Relaxed crystal structures

RbNaCoMnSe3 (Cmc21), relaxed in r2SCAN:
{"group": "Cmc2_1", "cell": {"a": 4.17, "b": 7.166, "c": 25.54}, "sites": [["Rb", "4a", 0, 0.1849, 0], ["Na", "4a", 0, 0.1456, 0.3563], ["Co", "4a", 0, 0.2023, 0.1421], ["Mn", "4a", 0, 0.106, 0.7092], ["Se", "4a", 0, 0.1416, 0.6113], ["Se", "4a", 0, 0.2275, 0.2399], ["Se", "4a", 0, 0.4803, 0.4122]]}

RbNaCoMnSe3 (P-1), relaxed in r2SCAN:
{"group": "P-1", "cell": {"a": 9.882, "b": 7.967, "c": 6.04, "alpha": 89.69, "beta": 72.28, "gamma": 66.35}, "sites": [["Rb", "2i", 0.1963, 0.4947, 0.1516], ["Na", "2i", 0.4998, 0.002, 0.7422], ["Co", "2i", 0.1553, 0.0029, 0.9217], ["Mn", "2i", 0.1561, 0.0017, 0.4224], ["Se", "2i", 0.9314, 0.1904, 0.2703], ["Se", "2i", 0.3643, 0.8083, 0.0594], ["Se", "2i", 0.2162, 0.2085, 0.6486]]}

RbNaCoMnSe3 (C2/m), relaxed in r2SCAN:
{"group": "C2/m", "cell": {"a": 5.938, "b": 19.119, "c": 7.929, "beta": 111.63}, "sites": [["Rb", "4g", 0, 0.1358, 0], ["Na", "4h", 0, 0.2505, 0.5], ["Co", "4h", 0, 0.0796, 0.5], ["Mn", "4h", 0, 0.4217, 0.5], ["Se", "4i", 0.1454, 0, 0.3174], ["Se", "8j", 0.1612, 0.3523, 0.3023]]}

RbLiCoMnSe3 (C2/m), relaxed in r2SCAN:
{"group": "C2/m", "cell": {"a": 5.838, "b": 17.807, "c": 7.774, "beta": 112.11}, "sites": [["Rb", "4g", 0, 0.1548, 0], ["Li", "4h", 0, 0.2501, 0.5], ["Co", "4h", 0, 0.0854, 0.5], ["Mn", "4h", 0, 0.4171, 0.5], ["Se", "4i", 0.1379, 0, 0.3102], ["Se", "8j", 0.1586, 0.3385, 0.3039]]}

RbNaCoMnSe3 (C2/m), relaxed in r2SCAN:
{"group": "C2/m", "cell": {"a": 19.549, "b": 4.18, "c": 13.561, "beta": 135.27}, "sites": [["Rb", "4i", -0.002, 0.5, 0.3531], ["Na", "4i", 0.1828, 0, 0.179], ["Co", "4i", 0.2405, 0.5, 0.0752], ["Mn", "4i", 0.242, 0.5, 0.4078], ["Se", "4i", 0.1467, 0, 0.9431], ["Se", "4i", 0.3224, 0.5, 0.3206], ["Se", "4i", 0.1364, 0, 0.3319]]}

RbNaCoMnSe3 (C2/m), relaxed in r2SCAN:
{"group": "C2/m", "cell": {"a": 15.142, "b": 4.197, "c": 13.122, "beta": 115.16}, "sites": [["Rb", "4i", 0.9073, 0.5, 0.3151], ["Na", "4i", 0.0804, 0, 0.1597], ["Co", "4i", 0.2051, 0.5, 0.0452], ["Mn", "4i", 0.206, 0.5, 0.4113], ["Se", "4i", 0.1301, 0, 0.9437], ["Se", "4i", 0.2132, 0.5, 0.2287], ["Se", "4i", 0.121, 0, 0.437]]}

RbNaCoMnSe3 (P21/m), relaxed in r2SCAN:
{"group": "P2_1/m", "cell": {"a": 9.707, "b": 4.137, "c": 12.455, "beta": 126.87}, "sites": [["Rb", "2e", 0.4409, 0.25, 0.3047], ["Na", "2e", 0.9076, 0.25, 0.2522], ["Co", "2e", 0.1026, 0.75, 0.4864], ["Mn", "2e", 0.999, 0.75, 0.0892], ["Se", "2e", 0.8063, 0.25, 0.981], ["Se", "2e", 0.1806, 0.75, 0.339], ["Se", "2e", 0.7954, 0.75, 0.3743]]}

RbNaCoMnSe3 (C2/c), relaxed in r2SCAN:
{"group": "C2/c", "cell": {"a": 17.483, "b": 13.556, "c": 7.244, "beta": 114.79}, "sites": [["Rb", "4e", 0.5, 0.2752, 0.25], ["Rb", "4e", 0.5, 0.5786, 0.25], ["Na", "8f", 0.3561, 0.9202, 0.4164], ["Co", "8f", 0.3034, 0.2645, 0.3833], ["Mn", "8f", 0.2869, 0.5834, 0.367], ["Se", "8f", 0.3668, 0.8808, 0.8177], ["Se", "8f", 0.3479, 0.2732, 0.7538], ["Se", "8f", 0.3366, 0.5787, 0.7584]]}

RbNaZn2Se3 (C2/c), no spin, relaxed in r2SCAN:
{"group": "C2/c", "cell": {"a": 17.518, "b": 13.639, "c": 7.149, "beta": 114.17}, "sites": [["Rb", "4e", 0.5, 0.2702, 0.25], ["Rb", "4e", 0.5, 0.5788, 0.25], ["Na", "8f", 0.3527, 0.9198, 0.4072], ["Zn", "8f", 0.3064, 0.2678, 0.3817], ["Zn", "8f", 0.2867, 0.5813, 0.3666], ["Se", "8f", 0.3634, 0.8838, 0.8107], ["Se", "8f", 0.3482, 0.2756, 0.7597], ["Se", "8f", 0.3384, 0.5738, 0.7531]]}

RbNaZn2Se3 (C2/m), no spin, relaxed in r2SCAN:
{"group": "C2/m", "cell": {"a": 15.282, "b": 4.149, "c": 13.444, "beta": 116.63}, "sites": [["Rb", "4i", 0.9136, 0.5, 0.3168], ["Na", "4i", 0.0864, 0, 0.1687], ["Zn", "4i", 0.1997, 0.5, 0.0475], ["Zn", "4i", 0.2036, 0.5, 0.4053], ["Se", "4i", 0.1265, 0, 0.9388], ["Se", "4i", 0.2224, 0.5, 0.2362], ["Se", "4i", 0.1252, 0, 0.4341]]}

RbNaCoMnSe3 (Cm), relaxed in r2SCAN:
{"group": "Cm", "cell": {"a": 15.166, "b": 4.189, "c": 13.142, "beta": 115.33}, "sites": [["Rb", "2a", 0.9073, 0.5, 0.3151], ["Rb", "2a", 0.0883, 0.5, 0.6728], ["Na", "2a", 0.0802, 0, 0.1513], ["Na", "2a", 0.9161, 0, 0.8194], ["Co", "2a", 0.2043, 0.5, 0.0418], ["Mn", "2a", 0.7944, 0.5, 0.9499], ["Mn", "2a", 0.2041, 0.5, 0.4068], ["Co", "2a", 0.7908, 0.5, 0.5834], ["Se", "2a", 0.1252, 0, 0.9401], ["Se", "2a", 0.872, 0, 0.0614], ["Se", "2a", 0.2129, 0.5, 0.2254], ["Se", "2a", 0.7829, 0.5, 0.7592], ["Se", "2a", 0.1227, 0, 0.4376], ["Se", "2a", 0.8734, 0, 0.5632]]}

RbNaCoMnSe3 (P212121), relaxed in r2SCAN:
{"group": "P2_12_12_1", "cell": {"a": 7.629, "b": 5.95, "c": 16.132}, "sites": [["Rb", "4a", 0.5626, 0.1932, 0.3429], ["Na", "4a", 0.746, 0.6172, 0.4729], ["Co", "4a", 0.0781, -0.0546, 0.3292], ["Mn", "4a", 0.0874, 0.4435, 0.3366], ["Se", "4a", 0.9783, 0.1758, 0.4412], ["Se", "4a", 0.3239, 0.7144, 0.3664], ["Se", "4a", 0.834, 0.6939, 0.2881]]}

RbNaCoMnSe3 (P21/c), relaxed in r2SCAN:
{"group": "P2_1/n", "cell": {"a": 5.953, "b": 7.588, "c": 16.243, "beta": 85.69}, "sites": [["Rb", "4e", 0.2264, 0.5652, 0.0911], ["Na", "4e", 0.6316, 0.7301, 0.221], ["Co", "4e", 0.9846, 0.0806, 0.0817], ["Mn", "4e", 0.4804, 0.0908, 0.0907], ["Se", "4e", 0.1926, 0.9745, 0.1923], ["Se", "4e", 0.7446, 0.3283, 0.1193], ["Se", "4e", 0.7436, 0.8384, 0.0364]]}

RbNaCoMnSe3 (P-1), relaxed in r2SCAN:
{"group": "P-1", "cell": {"a": 7.888, "b": 8.355, "c": 12.963, "alpha": 90.16, "beta": 113.92, "gamma": 74.64}, "sites": [["Rb", "2i", 0.82, 0.302, 0.3277], ["Rb", "2i", 0.8201, 0.8004, 0.3151], ["Na", "2i", 0.1652, 0.965, 0.1678], ["Na", "2i", 0.1685, 0.4631, 0.165], ["Co", "2i", 0.4115, 0.1517, 0.0449], ["Mn", "2i", 0.4063, 0.653, 0.042], ["Mn", "2i", 0.4109, 0.1522, 0.4146], ["Co", "2i", 0.4128, 0.6509, 0.4134], ["Se", "2i", 0.2535, 0.9499, 0.9416], ["Se", "2i", 0.247, 0.4376, 0.9399], ["Se", "2i", 0.4352, 0.1469, 0.2314], ["Se", "2i", 0.4337, 0.6484, 0.2375], ["Se", "2i", 0.2422, 0.9406, 0.4332], ["Se", "2i", 0.2506, 0.4508, 0.4368]]}

RbNaCoMnSe3 (C2), relaxed in r2SCAN:
{"group": "C2", "cell": {"a": 18.706, "b": 6.055, "c": 7.914, "beta": 65.93}, "sites": [["Rb", "4c", 0.3464, 0.25, 0.4925], ["Na", "2a", 0, 0.0071, 0], ["Na", "2a", 0, 0.4912, 0], ["Co", "4c", 0.3253, 0.0002, 0.0022], ["Mn", "4c", 0.327, 0.5019, 0.0018], ["Se", "4c", 0.2158, 0.251, 0.1958], ["Se", "4c", 0.43, 0.2386, 0.8097], ["Se", "4c", 0.3583, 0.7629, 0.2069]]}

RbNaCoMnSe3 (P-1), relaxed in r2SCAN:
{"group": "P-1", "cell": {"a": 5.961, "b": 7.478, "c": 25.429, "alpha": 92.2, "beta": 83.98, "gamma": 89.16}, "sites": [["Rb", "2i", 0.2228, 0.5737, 0.0583], ["Rb", "2i", 0.6427, 0.7377, 0.1731], ["Rb", "2i", 0.0837, 0.8366, 0.3055], ["Na", "2i", 0.5772, 0.1862, 0.3518], ["Na", "2i", 0.5285, 0.6517, 0.4279], ["Na", "2i", 0.0226, 0.336, 0.4468], ["Co", "2i", 0.9752, 0.0791, 0.0513], ["Co", "2i", 0.8633, 0.3907, 0.2682], ["Co", "2i", 0.7546, 0.0003, 0.5], ["Mn", "2i", 0.4703, 0.0906, 0.0601], ["Mn", "2i", 0.9181, 0.2442, 0.1638], ["Mn", "2i", 0.3574, 0.3834, 0.2632], ["Se", "2i", 0.2611, 0.1647, 0.9791], ["Se", "2i", 0.7336, 0.332, 0.0802], ["Se", "2i", 0.1277, 0.5079, 0.1952], ["Se", "2i", 0.5903, 0.6079, 0.3069], ["Se", "2i", 0.164, 0.9827, 0.1235], ["Se", "2i", 0.6414, 0.1381, 0.2354], ["Se", "2i", 0.0774, 0.283, 0.3345], ["Se", "2i", 0.0271, 0.8074, 0.4448], ["Se", "2i", 0.5142, 0.2169, 0.4606]]}

RbNaCoMnSe3 (P-1), relaxed in r2SCAN:
{"group": "P-1", "cell": {"a": 5.938, "b": 7.432, "c": 42.107, "alpha": 91.34, "beta": 89.91, "gamma": 90.15}, "sites": [["Rb", "2i", 0.2477, 0.5699, 0.0336], ["Rb", "2i", 0.7311, 0.7285, 0.0983], ["Rb", "2i", 0.2479, 0.8818, 0.1636], ["Rb", "2i", 0.7682, 0.0437, 0.2304], ["Rb", "2i", 0.2585, 0.1365, 0.3147], ["Na", "2i", 0.748, 0.5112, 0.3427], ["Na", "2i", 0.7523, 0.9908, 0.3848], ["Na", "2i", 0.2484, 0.6004, 0.4009], ["Na", "2i", 0.75, 0.597, 0.4676], ["Na", "2i", 0.2503, 0.8982, 0.4712], ["Co", "2i", 0.0008, 0.0699, 0.0295], ["Co", "2i", 0.9958, 0.3894, 0.1636], ["Co", "2i", 0.4974, 0.6897, 0.2921], ["Co", "2i", 0.0095, 0.2281, 0.4349], ["Co", "2i", 0.4926, 0.2283, 0.4349], ["Mn", "2i", 0.4956, 0.0808, 0.0341], ["Mn", "2i", 0.9911, 0.2271, 0.0959], ["Mn", "2i", 0.4944, 0.3768, 0.1591], ["Mn", "2i", 0.4942, 0.5372, 0.2266], ["Mn", "2i", 0.0078, 0.6791, 0.2881], ["Se", "2i", 0.2592, 0.1768, 0.9868], ["Se", "2i", 0.7667, 0.3249, 0.0481], ["Se", "2i", 0.2192, 0.4864, 0.1181], ["Se", "2i", 0.7392, 0.6287, 0.1799], ["Se", "2i", 0.2785, 0.8056, 0.2487], ["Se", "2i", 0.7546, 0.904, 0.3146], ["Se", "2i", 0.2268, 0.9698, 0.0745], ["Se", "2i", 0.7716, 0.1342, 0.144], ["Se", "2i", 0.2502, 0.2874, 0.2043], ["Se", "2i", 0.7245, 0.4379, 0.2734], ["Se", "2i", 0.2486, 0.5843, 0.3325], ["Se", "2i", 0.2511, 0.0283, 0.4033], ["Se", "2i", 0.7517, 0.4116, 0.4048], ["Se", "2i", 0.2508, 0.4408, 0.4642], ["Se", "2i", 0.7502, 0.0248, 0.4616]]}

RbNaZn2Se3 (P212121), no spin, relaxed in r2SCAN:
{"group": "P2_12_12_1", "cell": {"a": 7.588, "b": 6.113, "c": 15.895}, "sites": [["Rb", "4a", 0.5586, 0.1811, 0.3386], ["Na", "4a", 0.7073, 0.6064, 0.4671], ["Zn", "4a", 0.0775, -0.0407, 0.3357], ["Zn", "4a", 0.0883, 0.4568, 0.3455], ["Se", "4a", 0.9626, 0.2046, 0.4428], ["Se", "4a", 0.3205, 0.7136, 0.374], ["Se", "4a", 0.8344, 0.7049, 0.2865]]}

RbNaCoMnSe3 (C2/m), relaxed in HSE06:
{"group": "C2/m", "cell": {"a": 15.307, "b": 4.262, "c": 13.642, "beta": 117.1}, "sites": [["Rb", "4i", 0.9113, 0.5, 0.3077], ["Na", "4i", 0.0856, 0, 0.1635], ["Co", "4i", 0.2057, 0.5, 0.0483], ["Mn", "4i", 0.2087, 0.5, 0.4073], ["Se", "4i", 0.1296, 0, 0.9463], ["Se", "4i", 0.2193, 0.5, 0.2306], ["Se", "4i", 0.1214, 0, 0.4261]]}

RbNaCoMnSe3 (P212121), relaxed in HSE06:
{"group": "P2_12_12_1", "cell": {"a": 7.807, "b": 6.1, "c": 16.188}, "sites": [["Rb", "4a", 0.5684, 0.188, 0.343], ["Na", "4a", 0.749, 0.5937, 0.476], ["Co", "4a", 0.0801, 0.9522, 0.3307], ["Mn", "4a", 0.0947, 0.4506, 0.3399], ["Se", "4a", 0.9795, 0.1848, 0.4424], ["Se", "4a", 0.3255, 0.7236, 0.3663], ["Se", "4a", 0.8402, 0.6991, 0.289]]}

RbNaCoMnSe3 (Pccn), relaxed in r2SCAN:
{"group": "Pccn", "cell": {"a": 12.577, "b": 14.134, "c": 8.169}, "sites": [["Rb", "8e", 0.0864, 0.7395, 0.132], ["Na", "4a", 0, 0, 0], ["Na", "4c", 0.25, 0.25, 0.4383], ["Co", "8e", 0.0966, 0.0154, 0.3946], ["Mn", "8e", 0.2298, 0.0119, 0.6657], ["Se", "8e", 0.05, 0.0891, 0.6563], ["Se", "8e", 0.128, 0.1339, 0.1898], ["Se", "8e", 0.2447, 0.592, 0.4127]]}

RbNaZn2Se3 (Pccn), no spin, relaxed in r2SCAN:
{"group": "Pccn", "cell": {"a": 12.633, "b": 14.251, "c": 8.122}, "sites": [["Rb", "8e", 0.0831, 0.7375, 0.1332], ["Na", "4a", 0, 0, 0], ["Na", "4c", 0.25, 0.25, 0.4234], ["Zn", "8e", 0.089, 0.0176, 0.3847], ["Zn", "8e", 0.2318, 0.0124, 0.6691], ["Se", "8e", 0.0577, 0.0914, 0.6608], ["Se", "8e", 0.1309, 0.1346, 0.1768], ["Se", "8e", 0.2473, 0.5902, 0.4178]]}
